Relaxed crystal structures

LaPb3 (Pm-3m), relaxed in BEEF-vdW:
{"group": "Pm-3m", "cell": {"a": 5.024}, "sites": [["La", "1a", 0, 0, 0], ["Pb", "3c", 0, 0.5, 0.5]]}

Sc2Pb (P63/mmc), relaxed in r2SCAN:
{"group": "P6_3/mmc", "cell": {"a": 5.11, "c": 6.242}, "sites": [["Sc", "2a", 0, 0, 0], ["Sc", "2d", "1/3", "2/3", 0.75], ["Pb", "2c", "1/3", "2/3", 0.25]]}

YPb (Cmcm), relaxed in r2SCAN:
{"group": "Cmcm", "cell": {"a": 4.494, "b": 11.673, "c": 4.427}, "sites": [["Y", "4c", 0, 0.1302, 0.25], ["Pb", "4c", 0, 0.3989, 0.25]]}

Sc2Pb (I4/mmm), relaxed in r2SCAN:
{"group": "I4/mmm", "cell": {"a": 4.345, "c": 15.683}, "sites": [["Sc", "4c", 0, 0.5, 0], ["Sc", "4e", 0, 0, 0.3294], ["Pb", "4e", 0, 0, 0.1396]]}

Sc2Pb (P4/nmm), relaxed in r2SCAN:
{"group": "P4/nmm", "origin": 1, "cell": {"a": 4.306, "c": 7.906}, "sites": [["Sc", "2a", 0, 0, 0], ["Sc", "2c", 0, 0.5, 0.3366], ["Pb", "2c", 0, 0.5, 0.7179]]}

Sc2Pb (P4/nmm), relaxed in BEEF-vdW:
{"group": "P4/nmm", "origin": 1, "cell": {"a": 4.33, "c": 7.994}, "sites": [["Sc", "2a", 0, 0, 0], ["Sc", "2c", 0, 0.5, 0.3303], ["Pb", "2c", 0, 0.5, 0.7141]]}

Sc7Pb3 (I4/mmm), relaxed in r2SCAN:
{"group": "I4/mmm", "cell": {"a": 4.337, "c": 25.671}, "sites": [["Pb", "2a", 0, 0, 0], ["Sc", "2b", 0, 0, 0.5], ["Sc", "8g", 0, 0.5, 0.0959], ["Sc", "4e", 0, 0, 0.1993], ["Pb", "4e", 0, 0, 0.3168]]}

La4Pb5 (C2/m), relaxed in r2SCAN:
{"group": "C2/m", "cell": {"a": 12.141, "b": 4.716, "c": 11.54, "beta": 115.1}, "sites": [["La", "4i", 0.7704, 0, 0.3481], ["La", "4i", 0.4072, 0, 0.117], ["Pb", "4i", 0.1339, 0, 0.1065], ["Pb", "4i", 0.0565, 0, 0.3329], ["Pb", "2d", 0, 0.5, 0.5]]}

YPb (Pnma), relaxed in r2SCAN:
{"group": "Pnma", "cell": {"a": 8.491, "b": 4.376, "c": 6.245}, "sites": [["Y", "4c", 0.1839, 0.25, 0.632], ["Pb", "4c", 0.0472, 0.25, 0.1693]]}

YPb (P4/mmm), relaxed in r2SCAN:
{"group": "P4/mmm", "cell": {"a": 3.544, "c": 4.46}, "sites": [["Y", "1a", 0, 0, 0], ["Pb", "1d", 0.5, 0.5, 0.5]]}
